Relaxed point defects in Lu3Ga5O12 (Ia-3d)

Each is one defect in a periodic cell, named by the atoms that it adds and removes. Nearby atoms may have rearranged, and its site needn't be the most stable one. Unless it was free, the lattice is the bulk crystal's, which may come from another functional.

Ti in place of one Lu atom (Ga20Lu11O48Ti, charge +1), loosely relaxed in HSE06:
80
Lattice="6.0858 6.0858 -6.0858 6.0858 6.0858 6.0858 6.0858 -6.0858 -6.0858" pbc="T T T"
O 12.039 0.589 -10.266
Ga 10.697 0 -9.135
Ga 9.141 3.037 -9.124
Ga 15.187 3.036 -9.112
O 13.361 2.252 -8.794
O 9.492 1.198 -8.447
Ga 12.168 3.017 -7.605
O 8.449 3.371 -7.291
O 7.908 -0.326 -6.776
O 6.773 -4.262 -6.4
O 11.483 1.823 -6.401
O 12.853 4.245 -6.417
Ga 9.126 -1.521 -6.083
Lu 9.129 1.517 -6.09
Ga 9.135 4.558 -6.063
Lu 15.215 4.566 -6.088
Ga 6.117 6.066 -6.082
Ga 12.162 6.078 -6.084
O 6.769 1.841 -5.755
O 10.355 -0.328 -5.421
O 13.995 6.411 -5.401
O 7.942 5.747 -5.296
O 8.446 -2.733 -4.871
O 14.535 2.709 -4.888
O 9.82 3.353 -4.87
Lu 6.1 -3.028 -4.568
Lu 12.174 3.042 -4.566
Ga 6.085 3.073 -4.57
O 6.408 -0.699 -4.264
O 12.516 0.687 -4.263
O 11.811 5.402 -4.244
O 8.788 1.216 -3.734
O 15.578 4.885 -3.733
O 9.264 7.22 -3.631
O 4.898 2.359 -3.367
O 7.277 3.85 -3.38
O 13.393 8.441 -3.372
Ga 3.056 3.046 -3.054
Ga 9.106 3.047 -3.064
Lu 4.564 -0.003 -3.047
Ga 7.597 0 -3.046
Lu 10.65 -0.002 -3.045
Ti 7.612 6.075 -3.034
Ga 10.606 6.087 -3.045
Lu 13.696 6.085 -3.045
O 4.893 -2.359 -2.724
O 10.949 2.374 -2.719
O 13.394 3.729 -2.721
O 9.271 4.946 -2.455
O 8.789 -1.214 -2.358
O 2.724 1.217 -2.347
O 5.948 5.495 -1.909
O 6.407 0.7 -1.828
O 11.812 6.771 -1.846
Lu 6.098 3.021 -1.52
Ga 12.177 3.036 -1.525
Lu 12.174 9.127 -1.526
O 8.445 2.731 -1.222
O 3.766 3.397 -1.221
O 9.82 8.817 -1.222
O 7.939 6.42 -0.815
O 4.238 -0.323 -0.689
O 10.358 0.327 -0.669
O 11.451 4.259 -0.358
Lu 3.03 1.521 -0.021
Ga 9.126 1.518 -0.01
Lu 9.122 4.56 0.018
Ga 6.111 6.103 -0.009
Ga 12.161 6.093 -0.006
Ga 9.132 7.61 -0.035
O 6.773 4.261 0.307
O 11.483 10.348 0.309
O 5.364 1.826 0.353
O 10.319 6.406 0.68
O 9.852 2.686 1.214
Ga 6.091 3.049 1.52
O 8.808 4.865 2.339
O 4.86 3.709 2.713
Ga 7.621 6.085 3.039
O 6.429 5.398 4.254

Ti in place of one Lu atom (Ga20Lu11O48Ti, atomic moments summing to 0.9 μB), relaxed in HSE06:
80
Lattice="6.0858 6.0858 -6.0858 6.0858 6.0858 6.0858 6.0858 -6.0858 -6.0858" pbc="T T T"
O 11.945 0.646 -10.3
Ga 10.686 0 -9.134
O 13.375 2.307 -8.791
O 9.472 1.202 -8.446
Ga 12.175 3.029 -7.607
O 8.443 3.366 -7.297
O 7.915 -0.328 -6.778
O 6.778 -4.258 -6.407
O 11.479 1.832 -6.405
O 12.859 4.251 -6.412
Ga 9.128 -1.524 -6.086
Lu 9.131 1.518 -6.091
Ga 9.127 4.56 -6.076
Lu 15.218 4.566 -6.087
Ga 6.107 6.071 -6.068
O 6.775 1.834 -5.763
O 10.35 -0.328 -5.414
O 7.928 5.744 -5.352
O 14.001 6.413 -5.4
O 8.44 -2.725 -4.875
O 14.529 2.716 -4.88
O 9.824 3.359 -4.879
Lu 6.097 -3.06 -4.554
Lu 12.171 3.044 -4.566
Ga 6.091 3.057 -4.57
O 6.411 -0.695 -4.258
O 12.503 0.688 -4.26
O 11.831 5.4 -4.249
O 8.8 1.213 -3.735
O 15.558 4.881 -3.732
O 9.358 7.253 -3.693
O 4.885 2.355 -3.373
O 7.29 3.782 -3.384
O 13.387 8.439 -3.373
Ga 9.112 3.062 -3.059
Ga 3.051 -3.046 -3.046
Lu 4.564 -0.002 -3.046
Ga 7.605 -0.001 -3.046
Lu 10.65 -0.002 -3.045
Ga 3.052 3.043 -3.046
Ti 7.61 6.08 -3.04
Ga 10.617 6.087 -3.046
Lu 13.696 6.085 -3.046
Ga 9.11 9.107 -3.032
O 4.883 -2.356 -2.717
O 10.954 2.367 -2.719
O 13.387 3.73 -2.719
O 8.8 -1.214 -2.357
O 2.72 1.212 -2.351
O 9.359 4.917 -2.4
O 5.859 5.44 -1.879
O 6.411 0.694 -1.833
O 11.832 6.77 -1.843
Ga 12.175 3.039 -1.522
Lu 6.096 3.057 -1.535
Lu 12.171 9.126 -1.526
O 8.441 2.724 -1.217
O 3.749 3.381 -1.216
O 9.823 8.812 -1.214
O 4.248 -0.329 -0.69
O 10.351 0.327 -0.678
O 7.927 6.424 -0.745
O 11.468 4.255 -0.342
Ga 6.081 -0.001 -0.001
Lu 3.034 1.507 0.014
Ga 9.129 1.522 -0.006
Lu 9.122 4.576 -0.017
Ga 6.105 6.098 -0.024
Ga 12.166 6.085 -0.004
Ga 9.127 7.609 -0.019
O 5.382 1.83 0.337
O 6.777 4.257 0.315
O 11.479 10.338 0.314
O 10.333 6.413 0.684
O 9.835 2.703 1.21
Ga 6.089 3.045 1.516
O 8.805 4.871 2.344
O 4.867 3.717 2.712
Ga 7.612 6.085 3.04
O 6.417 5.397 4.253

Ti in place of one Lu atom (Ga20Lu11O48Ti, charge -1, atomic moments summing to 1.7 μB), relaxed in HSE06:
80
Lattice="6.0858 6.0858 -6.0858 6.0858 6.0858 6.0858 6.0858 -6.0858 -6.0858" pbc="T T T"
O 11.843 0.732 -10.345
Ga 10.694 -0.001 -9.132
O 13.402 2.383 -8.799
O 9.466 1.204 -8.445
Ga 12.187 3.037 -7.61
O 8.442 3.358 -7.3
O 7.92 -0.322 -6.785
O 6.783 -4.249 -6.427
O 11.477 1.835 -6.416
O 12.861 4.253 -6.405
Ga 9.132 -1.523 -6.099
Lu 9.135 1.518 -6.09
Ga 9.117 4.564 -6.083
Lu 15.221 4.565 -6.087
Ga 6.094 6.086 -6.061
O 6.775 1.831 -5.773
O 10.344 -0.328 -5.406
O 7.901 5.752 -5.428
O 14.006 6.407 -5.393
O 8.436 -2.705 -4.883
O 14.528 2.725 -4.877
O 9.826 3.369 -4.882
Lu 6.106 -3.073 -4.557
Ga 6.101 3.047 -4.567
Lu 12.168 3.043 -4.565
O 6.413 -0.678 -4.256
O 12.49 0.692 -4.255
O 11.836 5.399 -4.251
O 9.461 7.299 -3.778
O 8.814 1.208 -3.74
O 15.552 4.88 -3.732
O 4.881 2.354 -3.376
O 7.316 3.702 -3.378
O 13.383 8.432 -3.367
Ga 3.052 -3.046 -3.048
Lu 4.566 -0.001 -3.046
Ga 7.614 -0.001 -3.046
Lu 10.652 -0.001 -3.046
Ga 3.052 3.045 -3.044
Ga 9.124 3.07 -3.045
Ti 7.608 6.085 -3.045
Ga 10.609 6.085 -3.046
Lu 13.694 6.085 -3.046
Ga 9.124 9.1 -3.047
O 4.881 -2.356 -2.716
O 10.96 2.359 -2.718
O 13.383 3.738 -2.724
O 8.814 -1.209 -2.352
O 2.718 1.209 -2.368
O 9.461 4.87 -2.313
O 6.413 0.677 -1.835
O 5.757 5.353 -1.833
O 11.836 6.771 -1.841
Lu 6.105 3.071 -1.535
Ga 12.171 3.052 -1.524
Lu 12.168 9.127 -1.526
O 8.435 2.704 -1.208
O 3.726 3.357 -1.213
O 9.826 8.801 -1.21
O 4.251 -0.331 -0.691
O 10.344 0.327 -0.685
O 7.901 6.418 -0.665
O 11.491 4.252 -0.318
Ga 6.08 0.002 0
Lu 3.026 1.51 0.027
Ga 9.132 1.521 0.007
Lu 9.112 4.574 -0.032
Ga 6.094 6.084 -0.031
Ga 12.165 6.083 -0.006
Ga 9.116 7.606 -0.009
O 5.406 1.833 0.312
O 6.782 4.247 0.335
O 11.477 10.335 0.324
O 10.336 6.415 0.685
O 9.812 2.727 1.207
Ga 6.085 3.033 1.518
O 8.804 4.874 2.362
O 4.874 3.726 2.713
Ga 7.603 6.085 3.04
O 6.404 5.392 4.249

W in place of one Lu atom (Ga20Lu11O48W, charge +3), loosely relaxed in r2SCAN:
80
Lattice="6.0858 6.0858 -6.0858 6.0858 6.0858 6.0858 6.0858 -6.0858 -6.0858" pbc="T T T"
O 12.067 0.478 -10.262
Ga 10.648 0.003 -9.134
Ga 9.14 3.038 -9.11
O 13.314 2.108 -8.825
O 9.482 1.208 -8.427
Ga 12.149 2.984 -7.607
O 8.446 3.392 -7.274
O 7.897 -0.327 -6.774
O 6.776 -4.279 -6.378
O 11.482 1.805 -6.384
O 12.855 4.227 -6.439
Ga 9.114 -1.518 -6.069
Ga 12.167 0.01 -6.058
Lu 9.111 1.517 -6.078
Lu 15.198 4.567 -6.1
Ga 12.162 6.063 -6.085
Ga 9.152 4.561 -6.031
O 6.77 1.858 -5.734
O 10.345 -0.327 -5.397
O 13.983 6.41 -5.403
O 7.99 5.779 -5.146
O 8.444 -2.759 -4.854
O 14.534 2.688 -4.903
O 9.82 3.338 -4.852
Lu 6.088 -2.966 -4.596
Lu 12.192 3.03 -4.566
Ga 6.064 3.104 -4.568
O 6.398 -0.708 -4.276
O 12.537 0.682 -4.272
O 11.82 5.382 -4.255
O 15.571 4.877 -3.752
O 8.766 1.225 -3.73
O 9.235 7.213 -3.515
O 4.913 2.359 -3.354
O 13.404 8.442 -3.372
O 7.222 4.003 -3.348
Ga 9.137 3.01 -3.056
Ga 9.124 -3.015 -3.032
Lu 4.566 -0.004 -3.046
Ga 7.581 -0.001 -3.046
Lu 10.652 -0.003 -3.044
W 7.61 6.083 -3.037
Ga 10.655 6.086 -3.046
Lu 13.696 6.086 -3.046
O 4.908 -2.36 -2.736
O 10.96 2.352 -2.72
O 13.407 3.73 -2.722
O 9.244 4.947 -2.578
O 8.767 -1.224 -2.361
O 2.735 1.229 -2.341
O 5.975 5.62 -1.912
O 6.398 0.706 -1.816
O 11.82 6.789 -1.837
Lu 6.089 2.959 -1.493
Ga 12.19 3.024 -1.529
Lu 12.19 9.139 -1.528
O 8.443 2.754 -1.241
O 3.788 3.419 -1.224
O 9.821 8.832 -1.24
O 7.997 6.386 -0.957
O 4.222 -0.311 -0.689
O 10.349 0.325 -0.692
O 11.43 4.262 -0.38
Lu 3.041 1.548 -0.086
Ga 9.154 7.609 -0.063
Ga 9.116 1.514 -0.024
Ga 12.161 6.106 -0.006
Lu 9.131 4.531 0.079
O 6.773 4.279 0.283
O 11.484 10.367 0.295
O 5.343 1.823 0.373
O 10.306 6.393 0.682
O 9.873 2.664 1.216
Ga 6.1 3.063 1.524
O 8.819 4.853 2.332
O 4.867 3.729 2.714
Ga 7.637 6.084 3.039
Ga 9.143 9.132 3.018
O 6.451 5.4 4.263
Ga 6.091 6.073 6.053

W in place of one Lu atom (Ga20Lu11O48W, charge -1, atomic moments summing to 1.6 μB), loosely relaxed in r2SCAN:
80
Lattice="6.0858 6.0858 -6.0858 6.0858 6.0858 6.0858 6.0858 -6.0858 -6.0858" pbc="T T T"
O 11.907 0.71 -10.277
Ga 10.65 -0.001 -9.132
Ga 9.145 3.042 -9.125
O 13.424 2.257 -8.78
O 9.445 1.209 -8.421
Ga 12.198 3 -7.606
O 8.433 3.371 -7.291
O 7.909 -0.326 -6.785
O 6.788 -4.266 -6.41
O 11.455 1.82 -6.405
O 12.87 4.246 -6.414
Ga 9.125 -1.525 -6.091
Ga 12.169 0.002 -6.114
Lu 9.122 1.523 -6.087
Lu 15.209 4.561 -6.09
Ga 6.083 6.081 -6.063
Ga 12.158 6.079 -6.088
Ga 9.106 4.561 -6.045
O 6.784 1.838 -5.763
O 10.345 -0.327 -5.399
O 13.995 6.41 -5.393
O 7.878 5.73 -5.297
O 8.429 -2.721 -4.867
O 14.519 2.713 -4.886
O 9.849 3.359 -4.866
Lu 6.114 -3.068 -4.554
Lu 12.18 3.039 -4.569
Ga 6.112 3.085 -4.571
O 6.399 -0.699 -4.263
O 12.501 0.692 -4.265
O 11.858 5.374 -4.255
O 15.531 4.875 -3.757
O 9.397 7.232 -3.757
O 8.803 1.217 -3.742
O 4.908 2.356 -3.37
O 7.337 3.828 -3.396
O 13.393 8.435 -3.371
Ga 3.059 3.042 -3.052
Lu 4.565 -0.001 -3.047
Ga 7.602 -0.001 -3.046
Lu 10.653 -0.001 -3.046
Ga 9.134 3.067 -3.049
W 7.607 6.086 -3.046
Ga 10.652 6.085 -3.046
Lu 13.694 6.085 -3.045
Ga 9.134 9.104 -3.043
O 4.908 -2.358 -2.722
O 10.958 2.351 -2.719
O 13.393 3.736 -2.721
O 8.803 -1.218 -2.35
O 2.731 1.216 -2.346
O 9.398 4.938 -2.335
O 5.821 5.374 -1.901
O 6.399 0.697 -1.829
O 11.858 6.796 -1.838
Ga 12.18 3.042 -1.521
Lu 6.114 3.067 -1.537
Lu 12.181 9.131 -1.522
O 8.429 2.719 -1.224
O 3.756 3.365 -1.212
O 9.848 8.812 -1.225
O 7.878 6.44 -0.794
O 4.224 -0.324 -0.689
O 10.346 0.325 -0.693
O 11.462 4.25 -0.327
Lu 3.018 1.507 0.022
Ga 9.125 1.523 -0.001
Lu 9.104 4.578 -0.029
Ga 12.158 6.091 -0.005
Ga 9.107 7.609 -0.047
O 5.376 1.834 0.321
O 6.788 4.265 0.318
O 11.455 10.35 0.314
O 10.309 6.409 0.683
O 9.842 2.719 1.205
Ga 6.093 3.042 1.514
O 8.816 4.867 2.339
O 4.872 3.733 2.713
Ga 7.615 6.085 3.039
O 6.416 5.392 4.259

W in place of one Lu atom (Ga20Lu11O48W, atomic moments summing to 1 μB), loosely relaxed in r2SCAN:
80
Lattice="6.0858 6.0858 -6.0858 6.0858 6.0858 6.0858 6.0858 -6.0858 -6.0858" pbc="T T T"
O 11.905 0.699 -10.277
Ga 10.648 -0.003 -9.131
Ga 9.143 3.04 -9.126
O 13.419 2.261 -8.776
O 9.445 1.208 -8.426
Ga 12.192 2.998 -7.604
O 8.436 3.37 -7.292
O 7.908 -0.331 -6.778
O 6.781 -4.269 -6.412
O 11.456 1.817 -6.405
O 12.864 4.244 -6.416
Ga 9.124 -1.527 -6.088
Ga 12.169 0.001 -6.113
Lu 9.121 1.52 -6.086
Lu 15.208 4.562 -6.09
Ga 6.084 6.079 -6.063
Ga 12.158 6.078 -6.088
Ga 9.108 4.557 -6.045
O 6.778 1.836 -5.758
O 10.345 -0.33 -5.401
O 13.993 6.412 -5.398
O 7.88 5.724 -5.305
O 8.433 -2.721 -4.865
O 14.522 2.71 -4.883
O 9.843 3.357 -4.864
Lu 6.114 -3.074 -4.553
Lu 12.178 3.038 -4.567
Ga 6.107 3.083 -4.572
O 6.401 -0.699 -4.262
O 12.503 0.687 -4.265
O 11.855 5.378 -4.255
O 15.53 4.873 -3.751
O 8.797 1.218 -3.736
O 9.396 7.23 -3.748
O 4.905 2.359 -3.371
O 7.333 3.823 -3.4
O 13.392 8.437 -3.374
Ga 3.057 3.04 -3.05
Lu 4.563 -0.003 -3.046
Ga 7.6 -0.002 -3.045
Lu 10.649 -0.002 -3.045
Ga 9.131 3.066 -3.049
W 7.608 6.083 -3.045
Ga 10.651 6.083 -3.045
Lu 13.693 6.084 -3.045
Ga 9.131 9.102 -3.041
O 4.904 -2.364 -2.72
O 10.955 2.353 -2.717
O 13.392 3.729 -2.717
O 8.798 -1.22 -2.355
O 2.726 1.214 -2.348
O 9.399 4.934 -2.341
O 5.817 5.38 -1.897
O 6.4 0.693 -1.829
O 11.855 6.789 -1.836
Ga 12.177 3.039 -1.521
Lu 6.114 3.069 -1.538
Lu 12.178 9.128 -1.523
O 8.432 2.715 -1.226
O 3.75 3.366 -1.21
O 9.842 8.81 -1.226
O 7.879 6.442 -0.789
O 4.224 -0.327 -0.683
O 10.346 0.325 -0.688
O 11.465 4.248 -0.329
Lu 3.015 1.505 0.027
Ga 9.124 1.521 -0.003
Lu 9.102 4.575 -0.033
Ga 12.157 6.089 -0.004
Ga 9.108 7.609 -0.046
O 5.378 1.833 0.324
O 6.782 4.264 0.322
O 11.457 10.349 0.315
O 10.309 6.408 0.678
O 9.837 2.715 1.205
Ga 6.091 3.041 1.516
O 8.813 4.865 2.343
O 4.869 3.726 2.712
Ga 7.614 6.082 3.039
O 6.417 5.394 4.259

W in place of one Lu atom (Ga40Lu23O96W, charge +1, atomic moments summing to 1.9 μB), relaxed in r2SCAN:
160
Lattice="0 0 -12.1715 0 12.1715 0 12.1715 0 0" pbc="T T T"
Ga 12.164 -0.001 -12.157
Ga 9.112 1.521 -12.164
Ga 3.046 4.567 -12.161
Ga 0.006 6.094 -12.169
Ga 6.09 6.084 -12.169
Ga 6.061 12.167 -12.165
Ga 3.017 10.654 -12.125
O 5.357 1.823 -11.823
O 6.79 4.251 -11.845
O 0.704 7.934 -11.828
O 11.469 10.358 -11.843
O 7.897 0.323 -11.472
O 4.256 5.764 -11.461
O 10.351 6.409 -11.47
O 1.791 11.83 -11.344
O 9.858 2.694 -10.952
O 8.446 8.809 -10.959
O 2.351 3.356 -10.945
O 3.745 9.458 -10.943
Lu 0.024 3.06 -10.656
Ga 6.102 3.035 -10.65
Lu 6.1 9.121 -10.647
Ga 0.026 9.175 -10.646
O 11.957 0.69 -10.255
O 0.338 5.38 -10.343
O 6.416 6.784 -10.334
O 5.746 11.467 -10.33
O 3.258 1.126 -9.819
O 8.829 4.866 -9.816
O 2.71 7.317 -9.816
O 9.469 10.971 -9.834
O 7.318 2.343 -9.452
O 4.871 3.711 -9.459
O 1.252 9.956 -9.47
O 11.007 8.452 -9.445
W 1.522 0 -9.129
Ga 4.554 0 -9.129
Lu 7.607 0 -9.129
Ga 10.661 0 -9.129
Ga 3.05 3.028 -9.128
Ga 9.154 3.036 -9.124
Ga 1.528 6.086 -9.129
Lu 4.567 6.086 -9.129
Ga 7.625 6.086 -9.129
Lu 10.671 6.086 -9.129
Ga 3.05 9.144 -9.13
Ga 9.154 9.136 -9.133
O 1.252 2.216 -8.788
O 11.007 3.719 -8.812
O 4.871 8.461 -8.799
O 7.318 9.829 -8.806
O 9.469 1.201 -8.424
O 2.71 4.855 -8.442
O 8.829 7.305 -8.442
O 3.258 11.045 -8.439
O 11.957 11.482 -8.003
O 5.746 0.705 -7.928
O 6.416 5.387 -7.924
O 0.338 6.791 -7.915
Ga 0.026 2.996 -7.612
Lu 6.099 3.05 -7.611
Lu 0.024 9.112 -7.601
Ga 6.102 9.137 -7.608
O 3.746 2.714 -7.315
O 8.446 3.363 -7.299
O 2.351 8.815 -7.312
O 9.858 9.478 -7.306
O 1.791 0.341 -6.914
O 10.351 5.762 -6.788
O 4.256 6.408 -6.797
O 7.897 11.849 -6.786
O 11.469 1.814 -6.415
O 0.704 4.237 -6.429
O 6.79 7.92 -6.413
O 5.357 10.348 -6.435
Ga 6.061 0.004 -6.093
Ga 12.164 0.001 -6.101
Ga 3.017 1.517 -6.133
Lu 9.115 1.518 -6.079
Lu 3.046 4.559 -6.087
Ga 9.139 4.565 -6.085
Ga 0.006 6.077 -6.089
Ga 6.09 6.088 -6.089
Ga 3.046 7.604 -6.097
Lu 9.138 7.612 -6.087
Lu 3.02 10.644 -6.069
Ga 9.112 10.651 -6.094
O 6.769 1.83 -5.766
O 5.387 4.257 -5.767
O 11.488 7.924 -5.766
O 0.692 10.355 -5.773
O 4.208 0.317 -5.41
O 7.923 5.764 -5.393
O 1.835 6.406 -5.397
O 10.344 11.842 -5.418
O 2.339 2.7 -4.892
O 9.828 3.362 -4.872
O 3.727 8.809 -4.881
O 8.425 9.455 -4.878
Ga 6.076 3.044 -4.564
Lu 12.169 3.042 -4.57
Lu 6.077 9.13 -4.569
Ga 12.169 9.14 -4.562
O 0.333 0.687 -4.274
O 11.851 5.386 -4.259
O 5.758 6.785 -4.259
O 6.385 11.484 -4.263
O 8.799 1.205 -3.741
O 3.364 4.87 -3.743
O 9.457 7.301 -3.742
O 2.705 10.958 -3.749
O 4.864 2.341 -3.367
O 7.292 3.736 -3.364
O 1.209 8.44 -3.364
O 10.959 9.84 -3.365
Ga 3.037 3.04 -3.052
Ga 1.515 0 -3.043
Lu 4.544 0 -3.043
Ga 7.59 0 -3.043
Lu 10.647 0 -3.043
Ga 9.125 3.04 -3.041
Lu 1.522 6.086 -3.043
Ga 4.562 6.086 -3.043
Lu 7.607 6.086 -3.043
Ga 10.652 6.086 -3.043
Ga 3.037 9.132 -3.035
Ga 9.125 9.132 -3.045
O 10.959 2.332 -2.721
O 1.209 3.732 -2.723
O 7.292 8.436 -2.722
O 4.864 9.83 -2.72
O 2.705 1.214 -2.338
O 9.457 4.87 -2.344
O 3.364 7.302 -2.343
O 8.799 10.967 -2.345
O 6.385 0.687 -1.823
O 5.758 5.387 -1.828
O 11.851 6.786 -1.827
O 0.333 11.485 -1.812
Lu 6.077 3.042 -1.517
Ga 12.169 3.032 -1.525
Ga 6.076 9.128 -1.522
Lu 12.169 9.13 -1.516
O 8.425 2.716 -1.209
O 3.727 3.363 -1.205
O 9.828 8.81 -1.214
O 2.339 9.472 -1.195
O 10.344 0.33 -0.668
O 1.834 5.765 -0.689
O 7.923 6.407 -0.693
O 4.207 11.855 -0.677
O 0.692 1.816 -0.313
O 11.488 4.248 -0.32
O 5.387 7.914 -0.319
O 6.769 10.342 -0.32
Lu 3.02 1.527 -0.017
Lu 9.138 4.56 0.001
Lu 3.046 7.613 0.001
Ga 9.139 7.606 -0.001
Lu 9.115 10.654 -0.008

W in place of one Lu atom (Ga40Lu23O96W, charge +2, atomic moments summing to 1 μB), loosely relaxed in r2SCAN:
160
Lattice="0 0 -12.1715 0 12.1715 0 12.1715 0 0" pbc="T T T"
Ga 9.121 1.513 -12.158
Lu 9.138 4.556 -12.166
Ga 6.085 6.079 -12.169
Ga 6.072 12.163 -12.17
Ga 3.042 4.557 -12.147
Ga 3.048 10.642 -12.129
O 11.476 10.352 -11.874
O 5.332 1.804 -11.796
O 6.781 4.239 -11.841
O 0.703 7.935 -11.823
O 7.901 0.317 -11.467
O 10.352 6.409 -11.471
O 4.249 5.758 -11.45
O 1.874 11.841 -11.287
O 8.447 8.807 -10.963
O 9.882 2.666 -10.934
O 2.357 3.328 -10.928
O 3.739 9.43 -10.947
Lu 0.016 3.087 -10.657
Lu 6.1 9.107 -10.656
Ga 12.167 9.175 -10.658
Ga 6.093 3.028 -10.642
O 0.335 5.371 -10.344
O 6.409 6.781 -10.332
O 5.739 11.465 -10.335
O 12.023 0.508 -10.246
O 8.822 4.863 -9.821
O 2.692 7.318 -9.816
O 9.471 10.962 -9.832
O 3.191 1.117 -9.637
O 4.861 3.703 -9.45
O 1.174 10.035 -9.473
O 7.313 2.338 -9.447
O 10.998 8.448 -9.447
W 1.522 0 -9.129
Lu 7.607 0 -9.13
Ga 3.035 3.049 -9.108
Ga 9.142 3.04 -9.122
Ga 1.515 6.087 -9.128
Lu 4.563 6.083 -9.128
Ga 7.618 6.084 -9.129
Lu 10.658 6.086 -9.128
Ga 3.04 9.12 -9.146
Ga 9.14 9.128 -9.135
Ga 4.571 12.155 -9.117
Ga 10.643 12.159 -9.113
O 1.169 2.157 -8.798
O 10.994 3.729 -8.808
O 4.863 8.46 -8.806
O 7.311 9.831 -8.811
O 3.203 11.024 -8.573
O 9.475 1.205 -8.423
O 2.692 4.855 -8.442
O 8.822 7.305 -8.439
O 12.012 11.615 -7.982
O 5.743 0.702 -7.919
O 6.409 5.386 -7.926
O 0.331 6.798 -7.914
Ga 12.165 2.999 -7.6
Lu 6.1 3.061 -7.602
Lu 0.014 9.096 -7.597
Ga 6.095 9.136 -7.615
O 3.738 2.744 -7.31
O 8.448 3.362 -7.295
O 2.344 8.829 -7.331
O 9.874 9.501 -7.32
O 1.869 0.344 -6.993
O 10.351 5.762 -6.783
O 4.249 6.41 -6.806
O 7.903 11.853 -6.79
O 5.34 10.361 -6.459
O 11.475 1.817 -6.388
O 0.702 4.236 -6.433
O 6.784 7.925 -6.416
Ga 0.002 0.016 -6.077
Ga 6.074 0.005 -6.087
Ga 3.047 1.528 -6.133
Lu 9.114 1.525 -6.065
Lu 3.041 4.568 -6.075
Ga 9.136 4.567 -6.077
Ga 0.002 6.078 -6.084
Ga 6.085 6.088 -6.088
Ga 3.038 7.61 -6.111
Lu 9.138 7.613 -6.088
Lu 3.028 10.639 -6.053
Ga 9.118 10.656 -6.094
O 6.767 1.833 -5.765
O 5.383 4.261 -5.761
O 11.491 7.933 -5.767
O 0.698 10.374 -5.787
O 4.216 0.317 -5.406
O 7.92 5.772 -5.395
O 1.83 6.412 -5.403
O 10.35 11.848 -5.418
O 2.339 2.693 -4.893
O 9.831 3.366 -4.865
O 3.723 8.808 -4.891
O 8.43 9.457 -4.884
Ga 6.078 3.049 -4.56
Lu 0.001 3.051 -4.56
Lu 6.076 9.129 -4.571
Ga 0.004 9.153 -4.568
O 0.35 0.687 -4.276
O 11.856 5.384 -4.257
O 5.753 6.788 -4.259
O 6.391 11.48 -4.263
O 2.711 10.956 -3.756
O 8.805 1.203 -3.74
O 3.357 4.87 -3.743
O 9.461 7.301 -3.746
O 4.861 2.341 -3.367
O 7.293 3.73 -3.353
O 1.213 8.445 -3.371
O 10.965 9.848 -3.368
Ga 3.04 3.043 -3.053
Ga 7.596 -0.001 -3.042
Ga 9.129 3.039 -3.037
Lu 1.521 6.083 -3.042
Ga 4.56 6.084 -3.042
Lu 7.607 6.083 -3.042
Ga 10.653 6.084 -3.042
Ga 3.04 9.126 -3.036
Ga 9.129 9.13 -3.047
Ga 1.527 12.169 -3.045
Lu 4.556 12.169 -3.044
Lu 10.65 12.17 -3.041
O 10.964 2.32 -2.716
O 1.211 3.721 -2.714
O 7.294 8.436 -2.73
O 4.863 9.825 -2.721
O 2.707 1.214 -2.329
O 9.461 4.867 -2.338
O 3.357 7.298 -2.343
O 8.805 10.967 -2.344
O 6.392 0.691 -1.821
O 5.753 5.38 -1.826
O 11.857 6.785 -1.828
O 0.35 11.484 -1.813
Ga 0.001 3.017 -1.516
Lu 6.076 3.036 -1.515
Lu 0.001 9.116 -1.526
Ga 6.078 9.118 -1.525
O 8.432 2.711 -1.198
O 3.724 3.362 -1.2
O 9.831 8.802 -1.22
O 2.34 9.475 -1.194
O 10.353 0.321 -0.661
O 1.831 5.755 -0.68
O 7.92 6.395 -0.689
O 4.22 11.85 -0.687
O 0.686 1.799 -0.286
O 11.489 4.241 -0.321
O 5.383 7.906 -0.324
O 6.766 10.336 -0.32
Lu 3.027 1.527 -0.045
Ga 0.003 6.094 -0.001
Lu 3.041 7.602 -0.01
Ga 9.135 7.602 -0.008
Lu 9.115 10.644 -0.019
Ga 0.008 12.15 -0.007
